Relaxed structures from a DFT study of AlCl3 adsorbed on β-Si3N4(0001) with 6.0 OH and 6.0 NH per nm²

They can include metastable forms and reference structures, such as a clean host or a free molecule. Learned potentials proposed many of the starting structures, and made any amorphous part.

A slab (AlCl3H36N60O9Si45), relaxed in r2SCAN+rVV10 with the first 60 atoms held:
154
Lattice="13.1581 0 0 -6.5791 11.3953 0 0 0 29" pbc="T T F"
H 10.907 0.976 5
H 6.859 1.361 5
H 1.971 1.461 5
H 4.328 4.775 5
H 0.28 5.159 5
H 8.55 5.26 5
H -2.251 8.573 5
H 6.859 8.957 5
H 1.971 9.058 5
H 4.546 1.866 5.36
H -0.657 2.727 5.36
H 9.268 3.005 5.359
H -2.033 5.664 5.36
H 5.922 6.525 5.36
H 2.689 6.803 5.359
H 4.546 9.463 5.36
H -0.657 10.323 5.36
H -3.89 10.602 5.359
N 8.772 0 6.197
Si 10.487 0.212 6.197
Si 7.731 1.379 6.197
Si 1.52 2.207 6.197
N -0.203 2.392 6.197
N 4.609 2.426 6.197
N 8.752 2.779 6.197
N 2.193 3.798 6.197
Si 3.908 4.011 6.197
Si 1.152 5.177 6.197
Si 8.099 6.006 6.197
N -1.97 6.225 6.197
N 6.376 6.191 6.197
N 2.173 6.577 6.197
N -4.386 7.597 6.197
Si -2.672 7.809 6.197
Si 7.731 8.975 6.197
Si 1.52 9.804 6.197
N -0.203 9.989 6.197
N 4.609 10.023 6.197
N -4.406 10.375 6.197
N 4.386 0 7.649
N 10.985 1.02 7.649
N 1.97 1.372 7.649
N 6.782 1.406 7.649
Si 5.059 1.591 7.649
Si -1.152 2.42 7.649
Si 9.251 3.586 7.649
N -2.193 3.799 7.649
N 4.406 4.818 7.649
N 0.203 5.205 7.649
N 8.549 5.171 7.649
Si -1.52 5.389 7.649
Si 5.427 6.218 7.649
Si 2.672 7.384 7.649
N 4.386 7.597 7.649
N -2.173 8.617 7.649
N 1.97 8.969 7.649
N 6.782 9.003 7.649
Si 5.059 9.188 7.649
Si -1.152 10.017 7.649
Si -3.908 11.183 7.649
N 8.769 -0.001 9.107
Si 10.487 0.202 9.1
Si 7.744 1.393 9.097
Si 1.502 2.21 9.092
N -0.219 2.387 9.098
N 4.617 2.411 9.103
N 8.765 2.794 9.1
N 2.196 3.793 9.113
Si 3.914 4.001 9.103
Si 1.16 5.183 9.1
Si 8.089 6.004 9.099
N -1.959 6.217 9.104
N 6.362 6.201 9.101
N 2.185 6.585 9.097
N 8.767 7.598 9.11
Si -2.671 7.799 9.095
Si 7.733 8.977 9.096
Si 1.507 9.807 9.096
N -0.221 9.989 9.099
N 4.614 10.008 9.103
N -4.388 10.377 9.103
N 10.977 0.999 10.55
N 1.955 1.363 10.539
N 6.806 1.427 10.547
N 0.221 5.203 10.549
N 8.563 5.189 10.54
N -2.216 8.635 10.54
N 1.945 8.971 10.542
Si -3.874 11.223 10.513
Si 5.097 1.602 10.569
Si -1.168 2.399 10.562
Si 9.254 3.608 10.566
N 4.413 4.805 10.556
Si -1.497 5.385 10.569
Si 5.425 6.211 10.57
Si 2.658 7.398 10.563
N 6.791 9.034 10.552
Si 5.061 9.188 10.573
Si -1.154 9.998 10.563
N 4.402 0.006 10.666
N -2.187 3.796 10.652
N 4.378 7.598 10.663
N -0.149 2.383 11.926
N 6.452 6.217 11.926
N -1.948 6.29 11.941
Si 10.471 0.235 12.027
Si 7.74 1.359 12.016
Si 1.536 2.219 11.998
N 4.583 2.452 11.974
N 8.75 2.741 11.965
Si 3.897 4.023 12.007
Si 1.141 5.141 12.01
Si 8.139 6.003 12.017
N 2.159 6.527 11.964
Si -2.665 7.811 12.009
Si 7.674 8.865 12.023
Si 1.538 9.813 12.009
N -0.166 10.001 11.967
N 4.585 10.055 11.992
N -4.4 10.344 12.022
N 2.204 3.792 12.091
N -4.367 7.601 12.111
N 2.193 11.39 12.106
H 4.154 1.819 12.647
H 2.929 6.46 12.627
H -3.563 10.106 12.581
H -0.48 10.694 12.648
H -4.816 11.093 12.613
H 9.481 2.719 12.673
H -0.598 2.775 12.745
H 4.115 9.434 12.652
H -1.848 5.787 12.816
H 5.968 6.319 12.812
O 2.028 1.33 13.248
O 10.855 1.131 13.329
O 6.782 1.284 13.333
O 4.357 4.917 13.309
O 0.164 5.11 13.325
H 1.836 8.052 13.271
O -2.302 8.731 13.308
O 2.071 8.991 13.314
H 6.039 9.596 13.291
H 6.086 1.954 13.357
H 8.352 4.298 13.38
O 8.612 5.227 13.36
H -1.375 9 13.357
O 6.792 8.988 13.365
H 11.646 0.962 13.865
H 3.919 4.644 14.13
H 0.572 4.699 14.103
Al 1.96 1.435 14.994
Cl 0.016 0.694 15.529
Cl 2.119 3.537 15.53
Cl 3.613 0.313 15.681

A slab (AlCl3H36N60O9Si45), relaxed in r2SCAN+rVV10 with the first 60 atoms held:
154
Lattice="13.1581 0 0 -6.5791 11.3953 0 0 0 29" pbc="T T F"
H 10.907 0.976 5
H 6.859 1.361 5
H 1.971 1.461 5
H 4.328 4.775 5
H 0.28 5.159 5
H 8.55 5.26 5
H -2.251 8.573 5
H 6.859 8.957 5
H 1.971 9.058 5
H 4.546 1.866 5.36
H -0.657 2.727 5.36
H 9.268 3.005 5.359
H -2.033 5.664 5.36
H 5.922 6.525 5.36
H 2.689 6.803 5.359
H 4.546 9.463 5.36
H -0.657 10.323 5.36
H -3.89 10.602 5.359
N 8.772 0 6.197
Si 10.487 0.212 6.197
Si 7.731 1.379 6.197
Si 1.52 2.207 6.197
N -0.203 2.392 6.197
N 4.609 2.426 6.197
N 8.752 2.779 6.197
N 2.193 3.798 6.197
Si 3.908 4.011 6.197
Si 1.152 5.177 6.197
Si 8.099 6.006 6.197
N -1.97 6.225 6.197
N 6.376 6.191 6.197
N 2.173 6.577 6.197
N -4.386 7.597 6.197
Si -2.672 7.809 6.197
Si 7.731 8.975 6.197
Si 1.52 9.804 6.197
N -0.203 9.989 6.197
N 4.609 10.023 6.197
N -4.406 10.375 6.197
N 4.386 0 7.649
N 10.985 1.02 7.649
N 1.97 1.372 7.649
N 6.782 1.406 7.649
Si 5.059 1.591 7.649
Si -1.152 2.42 7.649
Si 9.251 3.586 7.649
N -2.193 3.799 7.649
N 4.406 4.818 7.649
N 0.203 5.205 7.649
N 8.549 5.171 7.649
Si -1.52 5.389 7.649
Si 5.427 6.218 7.649
Si 2.672 7.384 7.649
N 4.386 7.597 7.649
N -2.173 8.617 7.649
N 1.97 8.969 7.649
N 6.782 9.003 7.649
Si 5.059 9.188 7.649
Si -1.152 10.017 7.649
Si -3.908 11.183 7.649
Si 10.49 0.206 9.101
Si 7.741 1.387 9.099
Si 1.498 2.21 9.096
N -0.223 2.392 9.098
N 4.615 2.415 9.104
N 8.757 2.794 9.1
N 2.19 3.794 9.117
Si 3.908 4.007 9.105
Si 1.161 5.19 9.099
Si 8.087 6.004 9.095
N -1.959 6.211 9.102
N 6.362 6.198 9.101
N 2.185 6.59 9.097
N -4.384 7.595 9.113
Si -2.665 7.793 9.093
Si 7.735 8.973 9.101
Si 1.512 9.805 9.097
N -0.215 9.989 9.092
N 4.624 10.015 9.102
N -4.385 10.374 9.104
N 2.192 11.394 9.109
N 10.96 1.021 10.545
N 1.947 1.361 10.541
N 0.222 5.226 10.547
N 8.558 5.188 10.537
N -2.175 8.607 10.543
N 1.95 8.973 10.545
Si -3.872 11.226 10.512
N 6.802 1.41 10.554
Si 5.087 1.607 10.572
Si -1.168 2.405 10.566
Si 9.246 3.606 10.563
N 4.378 4.828 10.553
Si -1.494 5.378 10.564
Si 5.414 6.213 10.565
Si 2.669 7.402 10.563
N 4.386 7.606 10.649
N 6.801 9.009 10.564
Si 5.068 9.196 10.574
Si -1.143 10 10.555
N -2.195 3.8 10.659
N -2.173 11.394 10.654
N -0.154 2.411 11.93
N 4.586 2.482 11.937
N 6.442 6.224 11.928
N 4.604 10.092 11.943
Si 10.485 0.236 12.025
Si 7.738 1.359 12.006
Si 1.537 2.211 12.012
N 8.745 2.747 11.976
Si 3.892 4.024 12.014
Si 1.148 5.15 12.018
Si 8.122 6.011 12.002
N -1.984 6.242 11.974
N 2.168 6.534 11.963
Si -2.659 7.805 12.002
Si 7.685 8.878 12.03
Si 1.565 9.813 12.016
N -0.152 10.008 11.958
N -4.383 10.338 12.018
N 8.78 0.006 12.121
N 2.192 3.792 12.13
N -4.357 7.598 12.113
H 9.52 2.662 12.635
H 2.925 6.477 12.643
H -3.54 10.101 12.566
H -0.467 10.727 12.609
H -4.777 11.112 12.61
H -0.533 2.931 12.717
H -2.429 5.625 12.652
H 4.713 1.996 12.818
H 5.941 6.239 12.81
H 4.627 9.558 12.805
O 1.963 1.257 13.235
H -1.327 9.034 13.236
O 6.7 1.313 13.286
H 8.411 4.27 13.285
O 4.374 4.92 13.306
O 0.206 5.12 13.346
O 8.636 5.213 13.326
H -0.499 5.78 13.33
H 1.832 8.057 13.293
O -2.247 8.724 13.288
O 2.03 9.003 13.347
O 6.756 9.022 13.348
O 10.821 1.109 13.358
H 11.711 1.198 13.724
H 7.097 1.087 14.132
H 4.098 4.537 14.152
H 7.206 9.284 14.167
Al 1.909 1.287 14.977
Cl -0.021 2.022 15.53
Cl -4.431 10.612 15.519
Cl 3.544 2.521 15.62

A slab (H36N60O9Si45), relaxed in r2SCAN+rVV10 with the first 60 atoms held:
150
Lattice="13.1581 0 0 -6.5791 11.3953 0 0 0 25" pbc="T T F"
H 10.907 0.976 5
H 6.859 1.361 5
H 1.971 1.461 5
H 4.328 4.775 5
H 0.28 5.159 5
H 8.55 5.26 5
H -2.251 8.573 5
H 6.859 8.957 5
H 1.971 9.058 5
H 4.546 1.866 5.36
H -0.657 2.727 5.36
H 9.268 3.005 5.359
H -2.033 5.664 5.36
H 5.922 6.525 5.36
H 2.689 6.803 5.359
H 4.546 9.463 5.36
H -0.657 10.323 5.36
H -3.89 10.602 5.359
N 8.772 0 6.197
Si 10.487 0.212 6.197
Si 7.731 1.379 6.197
Si 1.52 2.207 6.197
N -0.203 2.392 6.197
N 4.609 2.426 6.197
N 8.752 2.779 6.197
N 2.193 3.798 6.197
Si 3.908 4.011 6.197
Si 1.152 5.177 6.197
Si 8.099 6.006 6.197
N -1.97 6.225 6.197
N 6.376 6.191 6.197
N 2.173 6.577 6.197
N -4.386 7.597 6.197
Si -2.672 7.809 6.197
Si 7.731 8.975 6.197
Si 1.52 9.804 6.197
N -0.203 9.989 6.197
N 4.609 10.023 6.197
N -4.406 10.375 6.197
N 4.386 0 7.649
N 10.985 1.02 7.649
N 1.97 1.372 7.649
N 6.782 1.406 7.649
Si 5.059 1.591 7.649
Si -1.152 2.42 7.649
Si 9.251 3.586 7.649
N -2.193 3.799 7.649
N 4.406 4.818 7.649
N 0.203 5.205 7.649
N 8.549 5.171 7.649
Si -1.52 5.389 7.649
Si 5.427 6.218 7.649
Si 2.672 7.384 7.649
N 4.386 7.597 7.649
N -2.173 8.617 7.649
N 1.97 8.969 7.649
N 6.782 9.003 7.649
Si 5.059 9.188 7.649
Si -1.152 10.017 7.649
Si -3.908 11.183 7.649
N 8.771 0 9.122
Si 10.492 0.194 9.097
Si 7.743 1.394 9.098
Si 1.505 2.206 9.096
N -0.219 2.392 9.098
N 4.617 2.413 9.103
N 8.769 2.793 9.101
N 2.193 3.795 9.123
Si 3.912 4 9.099
Si 1.159 5.183 9.097
Si 8.09 6.008 9.1
N -1.957 6.214 9.099
N 6.36 6.189 9.099
N 2.18 6.587 9.099
N -4.388 7.599 9.113
Si -2.669 7.8 9.098
Si 7.737 8.987 9.101
Si 1.503 9.807 9.097
N -0.221 9.998 9.098
N 4.61 10.001 9.101
N -4.396 10.39 9.098
N 10.995 0.989 10.549
N 1.946 1.372 10.546
N 8.56 5.189 10.541
N -2.186 8.616 10.539
N 1.939 8.971 10.549
N 6.802 1.431 10.551
Si 5.084 1.588 10.562
Si -1.169 2.401 10.555
Si 9.252 3.613 10.564
N 4.399 4.803 10.558
N 0.221 5.199 10.553
Si -1.506 5.394 10.567
Si 5.43 6.204 10.569
Si 2.663 7.403 10.558
N 6.796 9.027 10.551
Si 5.078 9.176 10.566
Si -1.168 10.004 10.559
Si -3.913 11.191 10.563
N 4.386 0.007 10.664
N -2.183 3.796 10.66
N 4.381 7.589 10.662
N 6.451 6.19 11.922
N -1.977 6.289 11.931
Si 10.469 0.217 12.016
Si 7.738 1.364 12.016
Si 1.532 2.202 12.006
N -0.169 2.405 11.964
N 4.572 2.442 11.981
N 8.761 2.735 11.962
Si 3.896 4.016 12.002
Si 1.15 5.148 11.999
Si 8.141 6.017 12.021
N 2.17 6.525 11.97
Si -2.683 7.828 12.013
Si 7.719 8.945 12.028
Si 1.532 9.816 12.014
N -0.168 10.021 11.961
N 4.56 10.036 11.967
N -4.408 10.332 11.971
N -4.377 7.606 12.144
N 8.771 -0.001 12.152
N 2.195 3.785 12.155
H 4.079 1.811 12.613
H 9.513 2.68 12.647
H -0.492 3.122 12.611
H 2.956 6.443 12.613
H 4.113 9.413 12.638
H -3.631 10.222 12.624
H -0.481 10.723 12.631
H -1.993 5.754 12.791
H 5.995 6.457 12.785
H 1.885 0.428 13.233
H 11.858 1.381 13.228
H 6.018 1.966 13.206
H 1.838 8.025 13.212
O 10.941 1.078 13.322
O 6.75 1.337 13.318
O 2.052 1.384 13.323
H 8.38 4.264 13.301
O 4.375 4.932 13.29
O 0.131 5.111 13.3
O 8.619 5.2 13.347
O -2.233 8.698 13.322
H -1.304 8.971 13.268
O 2.041 8.969 13.316
O 6.763 8.955 13.345
H 6.032 9.585 13.258
H 4.099 4.603 14.149
H 0.538 4.79 14.11
